Relaxed point defects in HfO2 (Pca21)

Each is one defect in a periodic cell, named by the atoms that it adds and removes. Nearby atoms may have rearranged, and its site needn't be the most stable one. Unless it was free, the lattice is the bulk crystal's, which may come from another functional.

One interstitial Li atom (Hf32LiO64, charge -1), loosely relaxed in r2SCAN:
97
Lattice="10.4936 0 0 5.2468 -10.0611 0 5.2468 0 -10.1195" pbc="T T T"
Hf 13.267 -6.246 -10.078
Hf 15.926 -3.857 -10.101
Hf 13.307 -1.169 -10.109
O 14.52 -9.906 -8.894
O 19.762 -9.755 -8.85
O 17.144 -5.23 -8.864
O 11.935 -5.126 -8.872
O 9.271 -4.8 -8.895
O 14.535 -4.835 -8.858
O 6.632 -0.184 -8.896
O 11.87 -0.208 -8.876
O 11.211 -7.689 -8.52
O 16.405 -7.896 -8.336
O 8.559 -7.185 -8.297
O 13.79 -7.207 -8.292
O 5.972 -2.852 -8.308
O 11.208 -2.84 -8.311
O 8.567 -2.175 -8.31
O 13.848 -2.122 -8.314
Hf 18.056 -8.903 -7.609
Hf 15.536 -6.211 -7.591
Hf 10.351 -6.045 -7.637
Hf 7.672 -3.847 -7.585
Hf 12.987 -3.806 -7.593
Hf 10.288 -1.166 -7.604
Hf 12.779 -8.91 -7.488
Li 9.993 -8.514 -7.49
Hf 5.137 -1.083 -7.545
O 9.049 -9.878 -6.352
O 14.367 -9.878 -6.327
O 6.47 -5.26 -6.346
O 11.735 -5.217 -6.334
O 9.115 -4.844 -6.348
O 14.343 -4.843 -6.337
O 11.697 -0.209 -6.345
O 6.619 -0.486 -6.191
O 9.815 -7.263 -5.931
O 7.14 -7.91 -5.795
O 15.052 -7.199 -5.776
O 12.428 -2.868 -5.781
O 4.553 -2.204 -5.77
O 9.816 -2.203 -5.789
O 12.465 -7.918 -5.71
O 7.228 -2.974 -5.721
Hf 10.756 -8.978 -5.113
Hf 15.888 -8.911 -5.067
Hf 8.084 -6.242 -5.11
Hf 13.31 -6.208 -5.055
Hf 5.449 -3.876 -5.063
Hf 10.69 -3.868 -5.051
Hf 13.315 -1.186 -5.069
Hf 8.104 -1.222 -5.031
O 9.301 -9.91 -3.825
O 14.547 -9.902 -3.783
O 6.692 -5.265 -3.81
O 11.93 -5.228 -3.796
O 9.309 -4.877 -3.815
O 14.553 -4.861 -3.805
O 11.915 -0.212 -3.828
O 6.695 -0.216 -3.746
O 5.954 -7.917 -3.261
O 8.611 -7.244 -3.328
O 13.84 -7.216 -3.259
O 11.215 -2.874 -3.255
O 3.341 -2.191 -3.252
O 11.224 -7.891 -3.245
O 5.963 -2.892 -3.237
O 8.611 -2.221 -3.213
Hf 7.72 -8.909 -2.59
Hf 12.942 -8.883 -2.517
Hf 5.09 -6.219 -2.546
Hf 10.329 -6.229 -2.529
Hf 7.71 -3.901 -2.531
Hf 12.962 -3.868 -2.524
Hf 5.094 -1.184 -2.544
Hf 10.338 -1.199 -2.525
O 9.078 -9.877 -1.298
O 14.341 -9.887 -1.267
O 6.442 -5.22 -1.267
O 11.699 -5.224 -1.27
O 3.836 -4.853 -1.279
O 9.064 -4.87 -1.262
O 1.232 -0.202 -1.302
O 6.453 -0.192 -1.259
O 7.17 -7.885 -0.813
O 4.511 -7.221 -0.775
O 12.397 -7.898 -0.708
O 9.77 -7.216 -0.732
O 1.928 -2.864 -0.726
O 7.179 -2.842 -0.73
O 4.544 -2.165 -0.733
O 9.805 -2.171 -0.708
Hf 5.444 -8.877 -0.084
Hf 10.622 -8.916 -0.023
Hf 13.284 -6.217 0
Hf 5.435 -3.827 -0.022
Hf 2.792 -1.16 -0.002

One interstitial Li atom (Hf32LiO64, atomic moments summing to 0.7 μB), loosely relaxed in r2SCAN:
97
Lattice="10.4936 0 0 5.2468 -10.0611 0 5.2468 0 -10.1195" pbc="T T T"
Hf 13.284 -6.228 -10.105
Hf 18.54 -6.226 -10.117
O 14.513 -9.884 -8.872
O 11.93 -5.157 -8.872
O 17.154 -5.237 -8.862
O 9.276 -4.818 -8.887
O 14.536 -4.835 -8.865
O 6.642 -0.171 -8.868
O 11.87 -0.215 -8.876
O 19.788 -9.801 -8.839
O 11.222 -7.751 -8.448
O 16.408 -7.892 -8.34
O 8.587 -7.225 -8.286
O 13.811 -7.203 -8.308
O 5.963 -2.868 -8.316
O 11.201 -2.857 -8.31
O 8.564 -2.175 -8.31
O 13.837 -2.139 -8.314
Hf 18.031 -8.906 -7.602
Hf 15.551 -6.197 -7.594
Hf 10.36 -6.062 -7.624
Hf 7.687 -3.86 -7.59
Hf 12.975 -3.825 -7.589
Hf 5.114 -1.167 -7.571
Hf 10.292 -1.183 -7.599
Hf 12.885 -8.889 -7.537
Li 9.94 -8.534 -7.482
O 9.067 -9.865 -6.358
O 14.346 -9.878 -6.326
O 6.471 -5.246 -6.343
O 11.732 -5.207 -6.331
O 9.11 -4.844 -6.347
O 14.343 -4.845 -6.337
O 11.687 -0.201 -6.338
O 6.547 -0.363 -6.244
O 9.82 -7.258 -5.907
O 7.136 -7.903 -5.794
O 15.046 -7.205 -5.788
O 7.199 -2.924 -5.758
O 12.424 -2.855 -5.784
O 4.55 -2.197 -5.789
O 9.801 -2.191 -5.787
O 12.455 -7.908 -5.75
Hf 10.735 -8.935 -5.052
Hf 15.889 -8.9 -5.051
Hf 8.079 -6.237 -5.1
Hf 13.308 -6.211 -5.056
Hf 5.443 -3.877 -5.063
Hf 13.315 -1.177 -5.066
Hf 10.687 -3.854 -5.047
Hf 8.069 -1.204 -5.049
O 9.305 -9.907 -3.812
O 14.544 -9.899 -3.787
O 6.69 -5.253 -3.815
O 11.928 -5.226 -3.799
O 9.305 -4.871 -3.816
O 14.553 -4.86 -3.806
O 6.695 -0.207 -3.761
O 11.92 -0.205 -3.819
O 5.96 -7.911 -3.253
O 8.615 -7.244 -3.325
O 13.843 -7.22 -3.262
O 3.344 -2.193 -3.261
O 11.228 -7.891 -3.243
O 5.964 -2.884 -3.249
O 11.214 -2.874 -3.249
O 8.602 -2.209 -3.236
Hf 7.72 -8.905 -2.571
Hf 12.956 -8.888 -2.514
Hf 5.09 -6.215 -2.54
Hf 10.336 -6.218 -2.535
Hf 7.711 -3.888 -2.54
Hf 12.966 -3.871 -2.526
Hf 5.092 -1.192 -2.535
Hf 10.334 -1.198 -2.529
O 9.08 -9.882 -1.284
O 14.342 -9.886 -1.264
O 6.457 -5.223 -1.272
O 11.709 -5.232 -1.271
O 3.841 -4.857 -1.276
O 9.08 -4.862 -1.274
O 1.23 -0.206 -1.289
O 6.459 -0.196 -1.264
O 7.174 -7.888 -0.785
O 4.525 -7.221 -0.758
O 12.406 -7.906 -0.703
O 9.776 -7.215 -0.743
O 1.926 -2.867 -0.725
O 7.173 -2.848 -0.733
O 4.54 -2.168 -0.726
O 9.799 -2.178 -0.712
Hf 5.445 -8.887 -0.07
Hf 10.629 -8.912 -0.03
Hf 10.68 -3.87 -0.002
Hf 5.433 -3.839 -0.024
Hf 2.787 -1.169 0.001
Hf 8.055 -1.176 0

One interstitial Li atom (Hf64LiO128, charge +1), relaxed in r2SCAN:
193
Lattice="0 10.0611 10.1195 0 10.0611 -10.1195 -10.4936 10.0611 0" pbc="T T T"
O -3.827 14.918 -8.851
O -1.188 10.244 -8.846
O -6.446 15.292 -8.85
O -1.92 12.923 -8.308
O -7.152 17.959 -8.305
Hf -0.175 8.886 -7.572
Hf -2.793 11.244 -7.576
Hf -5.415 13.924 -7.578
Hf -8.034 16.266 -7.578
O -1.422 10.249 -6.314
O -4.037 14.913 -6.319
O -6.662 15.282 -6.319
O -9.303 19.946 -6.309
O -0.706 7.886 -5.782
O -3.33 12.238 -5.768
O -5.948 12.921 -5.772
O -0.712 12.923 -5.774
O -8.576 17.273 -5.78
O -3.326 17.271 -5.772
O -5.949 17.946 -5.781
O -8.592 22.31 -5.741
Hf -2.455 8.879 -5.055
Hf -10.319 16.266 -5.053
Hf -5.071 11.24 -5.049
Hf -7.69 13.92 -5.048
Hf -2.452 13.926 -5.049
Hf -5.072 16.267 -5.047
Hf -7.692 18.941 -5.04
Hf -10.339 21.308 -5.034
O -1.199 5.221 -3.791
O -3.83 9.874 -3.8
O -1.208 10.247 -3.792
O -6.457 10.254 -3.783
O -9.072 14.91 -3.79
O -3.833 14.898 -3.784
O -6.446 15.273 -3.787
O -1.208 15.281 -3.788
O -9.075 19.941 -3.789
O -3.825 19.941 -3.789
O -6.445 20.313 -3.789
O -9.075 24.968 -3.791
O -1.904 12.914 -3.255
O -9.775 17.277 -3.254
O -7.153 22.985 -3.255
O -1.905 7.892 -3.246
O -4.531 12.226 -3.227
O -7.155 12.917 -3.24
O -4.535 17.269 -3.243
O -7.152 17.953 -3.249
O -1.913 17.95 -3.24
O -9.789 22.295 -3.231
Hf -8.059 11.23 -2.568
Hf -2.762 11.223 -2.555
Hf -0.171 3.859 -2.522
Hf -2.789 6.213 -2.524
Hf -5.42 8.886 -2.522
Hf -0.155 8.897 -2.523
Hf -5.414 13.902 -2.512
Hf -0.166 13.921 -2.518
Hf -8.04 16.284 -2.537
Hf -2.796 16.266 -2.526
Hf -5.407 18.957 -2.517
Hf -8.032 21.303 -2.522
O -1.409 5.228 -1.264
O -3.994 9.856 -1.274
O -1.395 10.259 -1.263
O -9.284 14.932 -1.263
O -4.036 14.895 -1.254
O -6.644 15.294 -1.274
O -1.408 15.292 -1.26
O -9.271 19.94 -1.26
O -4.031 19.941 -1.26
O -6.653 20.316 -1.261
O -9.279 24.972 -1.264
O -6.689 10.285 -1.23
O -0.707 2.868 -0.716
O -3.316 7.205 -0.713
O -5.941 7.901 -0.716
O -0.687 7.896 -0.721
O -8.605 12.306 -0.746
O -3.275 12.252 -0.742
O -5.977 12.866 -0.664
O -0.688 12.937 -0.707
O -8.562 17.266 -0.714
O -3.32 17.267 -0.715
O -5.941 17.955 -0.713
O -0.697 17.958 -0.71
O -8.563 22.303 -0.716
O -3.328 22.307 -0.719
O -5.947 22.988 -0.716
O -8.571 27.325 -0.726
Hf -2.449 3.866 0.007
Hf -5.06 6.208 0.011
Hf -7.691 8.835 0.022
Hf -2.411 8.874 0.006
Hf -4.876 11.228 0.012
Hf -10.34 11.251 0.019
Hf -2.424 13.948 0.017
Hf -7.722 14.05 -0.013
Hf -10.326 16.282 0.015
Hf -5.053 16.282 0.009
Hf -7.687 18.954 0.008
Hf -2.443 18.953 0.013
Hf -10.306 21.306 0.01
Hf -5.066 21.305 0.01
Hf -7.69 23.988 0.009
Hf -10.315 26.332 0.005
Li -7.264 11.557 0.122
O -1.204 5.223 1.269
O -9.015 9.939 1.263
O -3.771 9.89 1.272
O -6.398 10.281 1.252
O -1.178 10.251 1.276
O -9.077 14.929 1.275
O -3.824 14.914 1.268
O -6.459 15.277 1.26
O -1.195 15.29 1.269
O -9.058 19.946 1.268
O -3.818 19.944 1.27
O -6.442 20.315 1.27
O -9.071 24.98 1.269
O -7.187 12.862 1.727
O -4.528 7.229 1.807
O -1.896 7.886 1.81
O -9.802 12.244 1.837
O -4.485 12.253 1.807
O -1.896 12.925 1.81
O -9.779 17.279 1.815
O -4.534 17.271 1.813
O -1.912 17.949 1.819
O -7.157 17.953 1.818
O -9.771 22.305 1.817
O -4.536 22.304 1.817
O -7.156 22.989 1.814
O -9.763 27.359 1.795
Hf -0.18 3.863 2.547
Hf -2.793 6.216 2.542
Hf -5.41 8.901 2.542
Hf -0.156 8.895 2.544
Hf -5.42 13.909 2.519
Hf -0.16 13.921 2.54
Hf -2.792 16.267 2.543
Hf -5.413 18.955 2.537
Hf -8.03 21.304 2.542
Hf -8.062 11.253 2.639
Hf -2.753 11.251 2.567
Hf -8.044 16.29 2.557
O -1.419 5.224 3.801
O -4.037 9.887 3.796
O -6.667 10.235 3.808
O -1.405 10.246 3.81
O -9.286 14.91 3.802
O -4.05 14.895 3.788
O -6.659 15.272 3.787
O -1.413 15.28 3.799
O -9.275 19.94 3.797
O -4.04 19.939 3.798
O -6.653 20.312 3.803
O -9.281 24.974 3.798
O -0.701 7.89 4.348
O -5.979 12.89 4.289
O -0.707 12.915 4.336
O -3.329 17.26 4.343
O -5.953 17.945 4.342
O -3.324 12.24 4.356
O -8.574 17.268 4.352
O -8.571 22.299 4.352
Hf -2.445 8.883 5.078
Hf -5.068 11.238 5.073
Hf -7.692 13.939 5.076
Hf -2.447 13.926 5.07
Hf -10.327 16.27 5.075
Hf -5.068 16.265 5.062
Hf -7.689 18.95 5.065
Hf -10.321 21.297 5.062
O -1.202 10.252 6.335
O -3.826 14.917 6.325
O -6.451 15.281 6.32
O -9.081 19.929 6.32
O -4.534 12.246 6.866
O -1.909 12.927 6.874
O -9.784 17.268 6.879
O -4.539 17.28 6.873
O -7.159 17.955 6.88
O -9.785 22.301 6.86
Hf -0.169 8.891 7.606
Hf -2.789 11.243 7.6
Hf -5.411 13.923 7.602
Hf -8.041 16.265 7.592
O -1.416 10.258 8.866
O -4.032 14.913 8.856
O -6.654 15.29 8.854
O -9.291 19.964 8.86
